Relaxed point defects in Ge4Se3S (Pmn21)

Each is one defect in a periodic cell, named by the atoms that it adds and removes. Nearby atoms may have rearranged, and its site needn't be the most stable one. Unless it was free, the lattice is the bulk crystal's, which may come from another functional.

Rh in place of one Ge atom (Ge31RhS8Se24, charge -1), relaxed in HSE06:
64
Lattice="0 11.4668 0 -11.241 5.7334 0 0 5.7334 11.4569" pbc="T T T"
Se -5.221 10.376 0.083
Se -5.366 5.035 0.311
Se -3.062 7.726 0.281
Se -3.458 1.952 0.366
Ge -2.89 5.125 0.481
Ge -2.819 10.977 0.543
Ge -5.588 7.748 0.579
Ge -6.005 13.586 0.948
Rh -7.025 11.413 1.353
Se -11.055 12.012 2.014
Se -8.694 14.954 2.03
Se -10.921 17.802 1.99
Se -8.637 9.254 2.131
Ge -8.45 6.761 2.227
Ge -11.086 9.493 2.441
Ge -8.758 12.554 2.479
Ge -11.16 15.327 2.467
Se -3.223 10.799 3.023
Se -3.036 5.092 3.083
S -5.333 7.838 3.057
Ge -3.02 8.137 3.332
Ge -5.549 11.516 3.261
S -5.239 13.838 3.311
Ge -5.544 5.441 3.355
Ge -2.854 13.977 3.365
Se -8.643 18.063 4.834
S -10.916 9.495 4.91
Se -8.794 12.381 4.9
S -10.887 15.311 4.906
Ge -8.518 9.127 5.078
Ge -0.06 6.101 5.268
Ge -11.111 17.674 5.266
Ge -8.525 14.913 5.362
Se -5.508 11.006 5.728
Se -3.165 8.049 5.922
Se -3.082 13.748 5.969
Se -5.269 16.672 5.955
Ge -2.977 10.533 6.272
Ge -2.801 4.763 6.353
Ge -5.56 13.485 6.442
Ge -5.594 7.653 6.498
Se -8.715 8.977 7.832
Se -10.92 11.884 7.794
Se -10.837 17.642 7.836
Se -8.793 14.751 7.87
Ge -8.463 12.219 8.127
Ge -8.365 17.922 8.175
Ge -11.161 20.801 8.231
Ge -0.049 9.384 8.269
Se -3.246 10.347 8.824
S -5.254 7.452 8.899
S -5.217 13.233 8.857
Se -3.093 16.088 8.868
Ge -5.602 16.506 9.042
Ge -5.698 10.874 9.248
Ge -2.864 13.502 9.186
Ge -2.933 7.804 9.307
Se -8.564 12.085 10.614
S -11.126 15.068 10.593
S -10.883 20.849 10.647
Ge -11.039 11.833 10.842
Ge -11.119 17.373 10.85
Se -8.59 17.815 10.78
Ge -8.499 20.664 10.815

Rh in place of one Ge atom (Ge31RhS8Se24, charge -2, atomic moments summing to 0.8 μB), relaxed in HSE06:
64
Lattice="0 11.4668 0 -11.241 5.7334 0 0 5.7334 11.4569" pbc="T T T"
Se -5.187 10.333 0.127
Se -5.369 5.006 0.391
Se -3.004 7.685 0.382
Se -3.464 13.375 0.442
Ge -2.898 5.045 0.594
Ge -5.536 7.687 0.655
Ge -2.799 10.931 0.651
Ge -6.021 13.505 1.02
Rh -7.038 11.337 1.321
Se -11.089 12.036 1.936
Se -8.725 14.951 1.931
Se -10.912 17.809 1.894
Se -8.682 9.259 2.016
Ge -8.449 6.777 2.145
Ge -11.137 9.523 2.358
Ge -8.771 12.546 2.384
Ge -11.195 15.336 2.356
S -5.305 7.784 3.139
Se -3.263 10.751 3.118
Se -3.053 4.991 3.184
Ge -5.542 5.383 3.438
Ge -2.999 8.141 3.43
Ge -5.705 11.368 3.351
S -5.323 13.728 3.386
Ge -2.951 13.873 3.457
Se -8.679 18.101 4.749
S -10.892 9.528 4.827
Se -8.793 12.411 4.823
S -10.894 15.335 4.792
Ge -8.5 9.173 4.941
Ge -11.16 17.703 5.132
Ge -0.041 6.138 5.198
Ge -8.536 14.959 5.238
Se -3.121 7.997 6.029
Se -5.27 16.633 6.021
Se -5.369 10.907 6.062
Se -3.086 13.706 6.054
Ge -2.806 4.726 6.397
Ge -5.561 7.632 6.547
Ge -2.899 10.481 6.476
Ge -5.549 13.356 6.58
Se -8.708 9.077 7.707
Se -10.902 11.967 7.721
Se -8.811 14.851 7.748
Se -10.896 17.737 7.701
Ge -8.424 18.023 8.039
Ge -8.442 12.332 8.058
Ge -11.149 20.885 8.122
Ge -0.061 9.477 8.18
Se -3.067 16.09 8.924
S -5.255 7.456 8.953
Se -3.196 10.337 9.018
S -5.185 13.243 9.006
Ge -5.568 16.5 9.1
Ge -5.67 10.875 9.3
Ge -2.828 13.502 9.296
Ge -2.937 7.782 9.396
Se -8.541 12.189 10.535
S -11.075 15.181 10.495
S -10.862 20.907 10.547
Se -8.642 17.909 10.613
Ge -11.16 17.481 10.747
Ge -8.474 20.622 10.743
Ge -11.005 11.881 10.759

Rh in place of one Ge atom (Ge31RhS8Se24, charge -3), relaxed in HSE06:
64
Lattice="0 11.4668 0 -11.241 5.7334 0 0 5.7334 11.4569" pbc="T T T"
Se -5.166 10.341 0.125
Se -2.966 7.707 0.431
Se -5.33 5.024 0.453
Se -3.447 13.369 0.479
Ge -2.882 5.038 0.674
Ge -5.503 7.657 0.687
Ge -2.795 10.916 0.729
Ge -6.015 13.509 1.017
Rh -7.035 11.359 1.221
Se -11.102 12.049 1.905
Se -8.746 14.958 1.883
Se -10.911 17.815 1.858
Se -8.695 9.267 1.969
Ge -8.449 6.786 2.125
Ge -11.152 9.53 2.332
Ge -8.766 12.545 2.308
Ge -11.217 15.34 2.315
S -5.29 7.745 3.183
Se -3.389 10.74 3.154
Se -3.037 4.938 3.267
Ge -5.525 5.331 3.432
Ge -5.983 11.287 3.352
S -5.428 13.713 3.385
Ge -2.999 8.193 3.459
Ge -3.066 13.801 3.478
Se -8.704 18.122 4.721
S -10.874 9.541 4.796
Se -8.801 12.41 4.772
S -10.891 15.341 4.751
Ge -8.476 9.198 4.885
Ge -0.049 6.148 5.146
Ge -11.192 17.709 5.083
Ge -8.527 14.96 5.171
Se -5.27 16.606 6.041
Se -3.074 7.972 6.08
Se -3.103 13.664 6.085
Ge -2.817 4.696 6.386
Se -5.272 10.816 6.371
Ge -5.519 7.618 6.539
Ge -2.826 10.45 6.614
Ge -5.535 13.268 6.653
Se -10.918 17.76 7.644
Se -8.701 9.12 7.662
Se -10.884 11.998 7.677
Se -8.789 14.872 7.687
Ge -8.423 12.357 8.032
Ge -8.45 18.065 7.987
Ge -11.143 20.923 8.083
Ge -0.034 9.496 8.155
Se -3.041 16.098 8.931
S -5.241 7.474 8.961
S -5.174 13.248 9.088
Ge -5.537 16.515 9.123
Se -3.097 10.332 9.162
Ge -5.587 10.85 9.235
Ge -2.927 7.765 9.445
Ge -2.822 13.522 9.35
Se -8.55 12.215 10.503
S -10.988 15.21 10.461
Se -8.72 17.964 10.522
S -10.873 20.941 10.507
Ge -11.013 11.909 10.729
Ge -11.217 17.506 10.708
Ge -8.477 20.635 10.708

Ru in place of one Ge atom (Ge31RuS8Se24), relaxed in r2SCAN:
64
Lattice="0 11.4668 0 -11.241 5.7334 0 0 5.7334 11.4569" pbc="T T T"
Ge -11.128 7.076 0.016
Ge -11.131 12.65 0
Ge -2.912 4.032 0.072
Ge -3.119 9.813 0.08
Ge -8.654 15.81 0.053
Ge -5.532 6.941 0.161
Ge -5.558 12.724 0.18
Se -8.495 10.057 2.359
Se -2.927 4.124 2.628
S -5.463 6.951 2.612
Se -11.126 7.123 2.595
Se -2.963 9.856 2.589
S -5.474 12.693 2.621
Se -11.143 12.845 2.577
Se -8.574 15.759 2.59
Ge -8.586 7.505 2.818
Ge -8.618 13.139 2.818
Ge -5.531 4.532 2.891
Ge -3.054 7.291 2.875
Ge -11.094 10.291 2.928
Ge -5.598 10.277 2.888
Ge -3.052 13.018 2.89
Ge -11.145 16.043 3.015
Se -8.55 7.391 5.409
S -10.996 10.287 5.386
Se -8.56 13.141 5.417
Se -2.956 7.215 5.474
Se -5.518 10.127 5.507
Se -2.964 12.952 5.493
Se -5.502 15.862 5.496
S -10.99 16.037 5.468
Ge -11.124 12.687 5.724
Ge -2.95 9.813 5.779
Ge -8.57 9.922 5.806
Ge -2.948 15.551 5.807
Ge -8.581 15.675 5.845
Ge -11.122 18.441 5.774
Ge -5.502 6.997 5.909
Ge -5.505 12.722 5.943
Se -11.065 12.701 8.333
Se -11.059 18.435 8.347
S -5.395 6.956 8.36
Se -8.55 9.799 8.396
Se -2.929 9.832 8.351
S -5.373 12.679 8.391
Se -2.968 15.588 8.398
Ge -2.988 7.257 8.636
Ge -5.503 10.242 8.629
Ge -8.532 12.99 8.636
Se -8.559 15.546 8.569
Ge -5.56 16.005 8.611
Ge -8.541 18.71 8.606
Ge -2.986 13.015 8.657
Ge -11.139 10.186 8.766
Ge -11.153 15.903 8.824
Se -2.93 7.149 11.241
Se -5.439 10.081 11.237
Se -2.92 12.956 11.242
Se -8.47 13.218 11.186
Se -5.79 15.856 11.198
S -10.8 15.975 11.224
Se -8.479 18.45 11.209
S -11.031 21.798 11.222
Ru -8.47 15.8 11.344

Ru in place of one Ge atom (Ge31RuS8Se24, charge +4), loosely relaxed in r2SCAN:
64
Lattice="0 11.4668 0 -11.241 5.7334 0 0 5.7334 11.4569" pbc="T T T"
Ge -8.557 10.051 0.046
Ge -2.982 4.449 0.074
Ge -2.84 10.179 0.072
Ge -11.189 12.614 0.069
Ge -5.659 12.759 0.138
Ge -8.497 15.731 0.101
Ge -5.482 7.044 0.204
Se -11.134 7.121 2.268
Se -2.818 4.277 2.597
S -5.462 7.063 2.599
Se -8.39 10.009 2.591
Se -2.734 10.059 2.622
Se -11.181 12.81 2.644
S -5.535 12.764 2.565
Se -8.381 15.709 2.601
Ge -8.626 7.411 2.78
Ge -3.064 13.069 2.796
Ge -5.575 4.632 2.918
Ge -3.03 7.402 2.872
Ge -5.601 10.331 2.882
Ge -8.592 13.116 2.866
Ge -11.22 16.048 2.914
Ge -0.034 4.493 3.004
Se -8.71 7.302 5.32
Se -3.011 7.267 5.448
S -11.084 10.25 5.438
Se -3.057 12.988 5.379
S -11.076 15.995 5.385
Se -5.55 10.154 5.475
Se -8.629 13.016 5.462
Se -5.526 15.903 5.518
Ge -8.621 9.896 5.696
Ge -11.152 12.626 5.663
Ge -8.634 15.62 5.734
Ge -11.221 18.383 5.741
Ge -2.981 9.852 5.815
Ge -2.96 15.554 5.768
Ge -5.569 12.714 5.915
Ge -5.522 6.983 6.012
Se -8.622 9.833 8.303
Se -2.974 9.732 8.434
S -5.382 12.654 8.379
Se -2.859 15.448 8.376
Se -8.53 15.589 8.352
Se -10.995 18.441 8.358
S -5.232 18.331 8.481
Ge -2.847 7.182 8.618
Se -11.049 12.749 8.632
Ge -2.953 12.907 8.627
Ge -8.452 18.777 8.58
Ge -5.608 10.259 8.654
Ge -8.514 13.097 8.656
Ge -11.183 15.927 8.741
Ge -5.488 15.941 8.672
Ge -11.179 10.188 8.803
Se -2.39 7.035 11.21
Ru -11.114 12.715 11.24
Se -8.661 13.053 11.217
S -11.068 15.929 11.248
Se -8.333 18.745 11.225
S -11.031 21.923 11.198
Se -5.575 10.151 11.275
Se -2.831 12.795 11.259
Se -5.426 15.87 11.286

Ru in place of one Ge atom (Ge31RuS8Se24, charge -2), relaxed in r2SCAN:
64
Lattice="0 11.4668 0 -11.241 5.7334 0 0 5.7334 11.4569" pbc="T T T"
Se -5.366 10.13 0.298
Se -3.039 7.296 0.425
Se -3.119 13.007 0.427
Se -5.466 4.475 0.544
Ge -2.947 4.747 0.791
Ge -5.531 7.555 0.789
Ge -2.92 10.532 0.897
Ge -5.48 13.502 1.032
Ru -7.004 11.659 1.299
Se -10.886 6.755 1.792
Se -11.023 12.431 1.82
Se -8.744 15.377 1.862
Ge -8.397 7.1 2.037
Se -8.555 9.682 1.972
Ge -11.064 9.938 2.204
Ge -8.688 12.993 2.246
Ge -11.191 15.735 2.293
S -5.27 7.68 3.224
Se -3.482 10.709 3.309
S -4.982 13.898 3.253
Se -2.907 4.988 3.398
Ge -5.446 5.169 3.505
Ge -5.907 11.649 3.461
Ge -2.995 8.057 3.614
Ge -2.644 13.755 3.612
Se -8.607 6.998 4.642
S -10.849 9.874 4.677
Se -8.879 12.82 4.696
S -10.965 15.726 4.737
Ge -8.454 9.534 4.801
Ge -0.079 6.455 5.072
Ge -11.092 18.084 5.071
Ge -8.604 15.318 5.181
Ge -5.819 12.577 6.022
Se -3.223 13.263 6.014
Se -3.105 7.586 6.139
Se -5.403 16.171 6.131
Se -5.408 10.237 6.491
Ge -2.923 15.736 6.543
Ge -5.645 7.139 6.688
Ge -2.852 10.022 6.741
Se -10.939 12.173 7.6
Se -10.891 17.932 7.631
Se -8.765 9.294 7.659
Se -8.808 15.032 7.681
Ge -8.438 12.532 7.927
Ge -8.399 18.27 8
Ge 0 15.401 8.057
Ge -0.072 9.714 8.172
Ge -5.726 10.436 9.099
S -5.283 12.774 9.055
Se -3.177 15.532 9.077
S -5.26 18.404 9.079
Ge -5.657 15.983 9.195
Ge -2.935 7.276 9.341
Se -3.246 9.806 9.252
Ge -2.993 12.976 9.3
Se -8.517 12.437 10.433
S -11.066 15.524 10.477
S -10.968 21.267 10.465
Se -8.516 18.196 10.558
Ge -8.548 21.078 10.553
Ge -11 12.267 10.662
Ge -11.024 17.854 10.66

Ru in place of one Ge atom (Ge31RuS8Se24, charge -4), relaxed in r2SCAN:
64
Lattice="0 11.4668 0 -11.241 5.7334 0 0 5.7334 11.4569" pbc="T T T"
Ge -5.631 12.607 0.087
Ge -5.626 7.026 0.151
Ge -2.179 10.378 0.268
Ge -9.141 16.107 0.335
Ru -0.037 11.553 0.595
S -5.473 12.715 2.518
Se -2.801 4.266 2.599
S -5.509 7.022 2.583
Se -8.437 10.043 2.629
Ge -0.081 10.408 2.639
Se -11.099 12.966 2.583
Se -0.014 1.571 2.72
Ge -2.939 13.211 2.726
Ge -8.743 7.476 2.837
Ge -11.143 10.341 2.79
Ge -5.65 4.596 2.884
Ge -3.047 7.387 2.902
Se -2.897 9.932 2.92
Ge -5.564 10.329 2.852
Ge -8.552 13.261 2.878
Se -8.364 15.831 2.983
S -11.03 10.304 5.24
Se -8.593 7.335 5.428
Se -2.978 13.018 5.376
Se -2.975 7.298 5.511
Se -5.519 10.187 5.502
Se -8.552 13.073 5.46
Se -5.494 15.939 5.511
Ge -11.142 12.723 5.591
Ge -8.563 9.94 5.709
Ge -2.932 15.605 5.742
Ge -2.89 9.904 5.764
Ge -8.676 15.679 5.828
Ge -11.145 18.279 5.819
Ge -5.506 12.736 5.916
S -11.055 15.912 5.859
Ge -5.51 7.014 6.04
Ge -0.157 4.353 8.243
Se -11.168 12.647 8.235
Se -8.36 9.824 8.323
Se -2.909 15.5 8.318
S -5.409 12.634 8.377
Se -2.765 9.776 8.456
Se -8.44 15.462 8.53
Se -11.009 18.445 8.474
S -5.371 18.358 8.461
Ge -2.799 7.243 8.747
Ge -5.617 10.205 8.669
Ge -8.649 12.888 8.742
Ge -2.971 12.906 8.672
Ge -11.169 15.878 8.734
Ge -5.651 15.963 8.735
Ge -8.447 18.715 8.666
S -0.042 15.469 10.519
Se -2.903 12.783 11.227
Se -8.77 12.859 11.245
Se -8.335 18.539 11.217
Se -2.435 7.173 11.259
Se -5.598 10.162 11.254
Se -5.615 15.822 11.275
S -11.134 15.981 11.267
Ge -2.979 10.157 11.436
Ge -8.566 15.849 11.423
Ge -11.192 18.361 11.4

Ru in place of one Ge atom (Ge31RuS8Se24, charge -3, atomic moments summing to 0.9 μB), loosely relaxed in r2SCAN:
64
Lattice="0 11.4668 0 -11.241 5.7334 0 0 5.7334 11.4569" pbc="T T T"
Ge -5.624 7.056 0.146
Ge -5.696 12.628 0.085
Ge -2.275 10.426 0.212
Ge -9.05 16.144 0.261
Ru -0.052 11.577 0.467
S -5.532 12.744 2.524
Se -0.025 1.452 2.635
Se -2.816 4.275 2.6
S -5.516 7.048 2.577
Se -8.455 10.003 2.635
Ge -0.07 10.398 2.599
Se -11.15 12.881 2.614
Ge -3.004 13.195 2.745
Ge -8.722 7.431 2.848
Se -2.868 9.993 2.842
Ge -5.619 4.623 2.879
Ge -3.05 7.43 2.87
Ge -11.157 10.321 2.905
Ge -5.591 10.353 2.861
Ge -8.576 13.233 2.879
Se -8.394 15.801 2.897
S -11.055 10.289 5.343
Se -8.609 7.315 5.427
Se -2.98 13.05 5.366
Se -2.974 7.333 5.48
Se -5.523 10.211 5.5
Se -8.564 13.067 5.455
Se -5.499 15.965 5.495
Ge -8.572 9.923 5.737
Ge -11.146 12.732 5.674
Ge -2.931 15.626 5.74
Ge -2.886 9.922 5.788
Ge -8.684 15.673 5.81
S -11.058 15.903 5.79
Ge -5.516 12.768 5.907
Ge -11.147 18.257 5.859
Ge -5.507 7.026 6.045
Ge -0.086 4.333 8.342
Se -8.362 9.814 8.34
Se -11.129 12.645 8.29
Se -2.841 15.507 8.33
Se -2.771 9.783 8.438
S -5.384 12.645 8.373
Se -8.426 15.493 8.502
Se -10.998 18.43 8.476
S -5.348 18.368 8.473
Ge -2.796 7.238 8.724
Ge -5.605 10.224 8.678
Ge -8.592 12.923 8.715
Ge -2.944 12.919 8.668
Ge -5.624 15.967 8.726
Ge -8.442 18.713 8.689
Ge -11.168 15.858 8.775
S -0.014 15.359 10.631
Se -2.415 7.187 11.23
Se -2.881 12.801 11.229
Se -8.737 12.901 11.22
Se -8.342 18.55 11.236
Se -5.597 10.176 11.252
Se -5.616 15.835 11.272
S -11.146 15.921 11.262
Ge -3.011 10.141 11.447
Ge -8.564 15.83 11.436
Ge -11.216 18.296 11.431

Ru in place of one Ge atom (Ge31RuS8Se24, charge +3, atomic moments summing to 0.8 μB), relaxed in r2SCAN:
64
Lattice="0 11.4668 0 -11.241 5.7334 0 0 5.7334 11.4569" pbc="T T T"
Ge -3.001 4.435 0.068
Ge -8.589 10.07 0.069
Ge -2.866 10.171 0.072
Ge -11.228 12.595 0.088
Ge -5.696 12.78 0.149
Ge -8.568 15.808 0.097
Ge -5.502 7.049 0.2
Se -11.173 7.114 2.301
Se -2.88 4.277 2.597
S -5.479 7.065 2.584
Se -8.481 10.013 2.598
Se -2.842 10.039 2.612
Se -11.2 12.806 2.63
S -5.546 12.785 2.563
Se -8.469 15.724 2.586
Ge -8.655 7.423 2.792
Ge -3.063 13.107 2.797
Ge -5.567 4.631 2.921
Ge -3.046 7.412 2.867
Ge -5.599 10.351 2.886
Ge -8.619 13.137 2.866
Ge -11.235 16.045 2.932
Ge -11.236 10.243 3.063
Se -8.636 7.332 5.347
Se -2.969 7.285 5.442
Se -3.014 13.008 5.377
S -11.104 16.035 5.386
Se -5.546 10.171 5.475
S -11.079 10.308 5.485
Se -8.594 13.052 5.452
Se -5.55 15.92 5.512
Ge -8.58 9.927 5.749
Ge -2.954 9.866 5.828
Ge -11.128 12.68 5.774
Ge -2.959 15.583 5.791
Ge -8.615 15.667 5.763
Ge -11.171 18.415 5.759
Ge -5.54 12.731 5.921
Ge -5.486 7.011 6.011
Se -2.916 9.733 8.438
Se -8.531 9.833 8.351
S -5.386 12.64 8.382
Se -2.874 15.448 8.385
Se -8.524 15.583 8.367
Se -10.997 18.443 8.376
S -5.227 18.352 8.481
Ge -2.841 7.176 8.627
Ge -5.578 10.242 8.643
Se -11.021 12.722 8.614
Ge -2.969 12.899 8.619
Ge -8.465 18.751 8.598
Ge -8.495 13.078 8.66
Ge -11.176 15.921 8.729
Ge -5.488 15.952 8.666
Ge -11.136 10.146 8.768
Se -2.394 7.032 11.208
Se -8.681 13.014 11.225
S -11.079 15.886 11.234
Se -8.359 18.706 11.244
S -11.017 21.92 11.179
Se -5.602 10.151 11.269
Ru -11.146 12.721 11.269
Se -2.846 12.786 11.265
Se -5.448 15.879 11.282

Ru in place of one Ge atom (Ge31RuS8Se24, charge +2, atomic moments summing to 1.6 μB), relaxed in r2SCAN:
64
Lattice="0 11.4668 0 -11.241 5.7334 0 0 5.7334 11.4569" pbc="T T T"
Ge -11.152 7.023 0.031
Ge -11.124 12.622 0.027
Ge -2.894 4.068 0.093
Ge -2.974 9.85 0.086
Ge -8.636 15.654 0.08
Ge -5.512 6.98 0.194
Ge -5.556 12.767 0.191
Se -8.467 10.029 2.31
S -5.434 6.982 2.623
Se -11.096 7.097 2.603
Se -2.916 9.887 2.59
S -5.445 12.728 2.617
Se -11.138 12.809 2.579
Se -8.535 15.705 2.628
Se -2.88 4.155 2.659
Ge -8.552 7.458 2.806
Ge -5.518 4.563 2.901
Ge -3.021 7.303 2.898
Ge -11.131 10.252 2.915
Ge -5.568 10.311 2.87
Ge -3.019 13.035 2.912
Ge -8.592 13.094 2.858
Ge -11.143 16.005 3.01
Se -8.554 7.338 5.409
S -11.027 10.246 5.354
Se -8.57 13.079 5.441
Se -2.961 7.221 5.48
Se -5.512 10.144 5.491
Se -2.966 12.952 5.497
Se -5.514 15.878 5.496
S -10.997 15.983 5.475
Ge -8.595 9.884 5.747
Ge -11.144 12.658 5.72
Ge -2.948 9.816 5.778
Ge -8.598 15.627 5.755
Ge -2.966 15.553 5.8
Ge -11.134 18.402 5.771
Ge -5.511 6.998 5.915
Ge -5.511 12.721 5.945
Se -8.617 9.826 8.342
Se -11.051 12.724 8.341
S -5.394 6.968 8.383
Se -2.923 9.828 8.361
S -5.391 12.664 8.395
Se -3.051 15.571 8.392
Se -11.091 18.438 8.361
Ge -2.981 7.26 8.625
Ge -5.486 10.25 8.635
Ge -8.53 13.024 8.612
Se -8.542 15.584 8.587
Ge -5.6 16.039 8.629
Ge -8.566 18.76 8.557
Ge -3.013 13.024 8.655
Ge -11.172 10.204 8.761
Ge -11.141 15.917 8.813
Se -2.943 7.183 11.236
Se -8.502 13.289 11.171
S -10.815 15.933 11.233
Se -5.864 15.895 11.222
Se -8.49 18.581 11.205
S -11.043 21.741 11.236
Se -5.43 10.128 11.267
Se -2.931 13.004 11.251
Ru -8.472 15.785 11.277

Ru in place of one Ge atom (Ge31RuS8Se24, charge +1, atomic moments summing to 0.8 μB), loosely relaxed in r2SCAN:
64
Lattice="0 11.4668 0 -11.241 5.7334 0 0 5.7334 11.4569" pbc="T T T"
Ge -11.105 7.035 0.011
Ge -11.165 12.672 0.012
Ge -2.903 4.03 0.072
Ge -3.071 9.818 0.069
Ge -8.648 15.663 0.053
Ge -5.528 6.948 0.169
Ge -5.547 12.753 0.185
Se -8.488 10.053 2.327
Se -2.869 4.148 2.648
S -5.464 6.963 2.626
Se -11.095 7.113 2.606
Se -2.95 9.878 2.593
S -5.452 12.717 2.631
Se -11.158 12.82 2.595
Se -8.526 15.722 2.652
Ge -8.561 7.483 2.815
Ge -8.619 13.079 2.839
Ge -5.518 4.55 2.892
Ge -3.053 7.3 2.885
Ge -11.14 10.265 2.921
Ge -5.59 10.306 2.885
Ge -3.029 13.029 2.908
Ge -11.163 16.032 2.98
Se -8.549 7.354 5.431
S -11.039 10.254 5.374
Se -8.573 13.086 5.423
S -11.021 15.993 5.441
Se -2.963 7.221 5.485
Se -5.53 10.13 5.512
Se -2.966 12.951 5.502
Se -5.526 15.867 5.495
Ge -8.617 15.624 5.587
Ge -11.153 12.669 5.72
Ge -2.941 9.813 5.771
Ge -8.572 9.893 5.771
Ge -2.956 15.549 5.805
Ge -11.132 18.415 5.762
Ge -5.517 6.993 5.914
Ge -5.509 12.717 5.944
Se -11.057 12.734 8.339
Se -11.087 18.447 8.349
S -5.412 6.964 8.374
Se -8.549 9.845 8.372
Se -2.88 9.839 8.355
S -5.383 12.653 8.394
Se -2.99 15.589 8.399
Ge -2.986 7.258 8.638
Ge -5.467 10.232 8.631
Ge -8.521 13.039 8.632
Ge -5.586 16.031 8.642
Ge -8.556 18.756 8.573
Ge -2.996 13.021 8.659
Se -8.511 15.624 8.671
Ge -11.137 10.214 8.764
Ge -11.119 15.931 8.844
Se -2.935 7.151 11.246
Se -5.44 10.086 11.249
Se -8.477 13.242 11.191
Se -5.794 15.867 11.239
Se -8.516 18.569 11.213
S -10.996 21.752 11.229
Se -2.932 12.975 11.251
Ru -8.494 15.795 11.28
S -10.824 15.978 11.259

Ru in place of one Ge atom (Ge31RuS8Se24, charge +4), loosely relaxed in HSE06:
64
Lattice="0 11.4668 0 -11.241 5.7334 0 0 5.7334 11.4569" pbc="T T T"
Ge -11.097 12.591 0.022
Ge -2.902 4.12 0.101
Ge -11.16 6.994 0.061
Ge -2.861 9.872 0.092
Ge -8.634 15.578 0.061
Ge -5.556 7.01 0.241
Ge -5.532 12.789 0.187
Se -8.486 10.012 2.321
S -5.425 7.003 2.632
Se -11.072 7.085 2.605
Se -2.88 9.889 2.59
S -5.391 12.731 2.587
Se -11.113 12.808 2.584
Se -8.501 15.685 2.63
Se -2.896 4.153 2.663
Ge -8.534 7.459 2.798
Ge -8.589 13.057 2.85
Ge -5.519 4.568 2.921
Ge -3.007 7.291 2.885
Ge -11.082 10.253 2.912
Ge -5.542 10.323 2.852
Ge -2.978 13.043 2.908
Ge -11.124 15.981 2.997
Se -8.599 7.326 5.411
S -10.956 10.246 5.353
Se -8.61 13.053 5.449
Se -3.039 7.232 5.474
Se -5.451 10.157 5.466
Se -2.989 12.964 5.488
Se -5.465 15.903 5.538
S -10.964 15.969 5.472
Ge -8.584 15.599 5.578
Ge -8.582 9.872 5.746
Ge -11.131 12.651 5.732
Ge -2.915 9.806 5.768
Ge -2.934 15.551 5.804
Ge -11.143 18.378 5.754
Ge -5.514 12.716 5.899
Ge -5.537 6.989 5.953
S -5.361 6.97 8.44
Se -8.711 9.813 8.355
Se -2.898 9.804 8.402
S -5.383 12.621 8.362
Se -10.944 12.777 8.39
Se -3.187 15.525 8.38
Se -11.099 18.412 8.366
Ge -8.585 18.753 8.546
Ge -2.931 7.229 8.628
Ge -5.497 10.241 8.623
Ge -3.026 13.003 8.645
Ge -8.441 13.065 8.628
Se -8.447 15.643 8.681
Ge -5.677 16.099 8.731
Ge -11.236 10.27 8.771
Ge -11.142 15.917 8.812
Se -2.917 7.193 11.232
Se -3.04 12.989 11.233
Se -8.482 13.32 11.178
S -10.839 15.912 11.212
Se -8.504 18.577 11.196
Se -5.48 10.196 11.267
Ru -8.472 15.765 11.257
Se -5.954 15.925 11.263
S -11.116 21.733 11.259

Ru in place of one Ge atom (Ge31RuS8Se24, charge +3, atomic moments summing to 0.8 μB), relaxed in HSE06:
64
Lattice="0 11.4668 0 -11.241 5.7334 0 0 5.7334 11.4569" pbc="T T T"
Ge -11.126 7.036 0.041
Ge -11.098 12.598 0.015
Ge -2.937 4.064 0.092
Ge -2.926 9.842 0.08
Ge -8.65 15.631 0.051
Ge -5.506 6.978 0.192
Ge -5.539 12.772 0.194
Se -8.504 10.028 2.305
S -5.41 6.983 2.63
Se -11.045 7.108 2.618
Se -2.935 9.876 2.592
S -5.401 12.72 2.625
Se -11.11 12.812 2.584
Se -8.537 15.703 2.62
Se -2.915 4.143 2.673
Ge -8.533 7.468 2.796
Ge -8.592 13.086 2.838
Ge -5.511 4.565 2.911
Ge -3.018 7.291 2.898
Ge -11.093 10.26 2.9
Ge -5.536 10.31 2.859
Ge -2.993 13.029 2.905
Ge -11.115 16.01 3.016
S -10.962 10.254 5.341
Se -8.589 7.342 5.418
Se -8.59 13.073 5.443
Se -3.016 7.215 5.502
Se -5.448 10.145 5.483
Se -2.986 12.95 5.498
Se -5.457 15.884 5.539
S -10.928 15.987 5.501
Ge -8.58 9.887 5.748
Ge -11.127 12.657 5.708
Ge -8.551 15.606 5.672
Ge -2.91 9.796 5.779
Ge -2.934 15.532 5.805
Ge -11.134 18.39 5.763
Ge -5.534 6.976 5.921
Ge -5.505 12.703 5.931
Se -8.66 9.835 8.352
Se -2.876 9.821 8.395
S -5.379 12.631 8.395
Se -11.016 12.767 8.353
Se -3.169 15.542 8.378
Se -11.104 18.424 8.375
S -5.437 18.444 8.407
Ge -8.577 18.765 8.55
Ge -2.983 7.236 8.624
Ge -5.466 10.241 8.637
Ge -8.497 13.04 8.625
Se -8.468 15.641 8.633
Ge -3.009 13.008 8.653
Ge -5.677 16.096 8.716
Ge -11.213 10.261 8.757
Ge -11.147 15.92 8.796
Se -2.961 7.183 11.237
Se -8.507 13.304 11.181
S -10.837 15.927 11.21
Se -8.49 18.573 11.198
S -11.08 21.757 11.238
Se -5.476 10.131 11.276
Se -2.935 12.983 11.252
Ru -8.482 15.788 11.251
Se -5.933 15.901 11.261
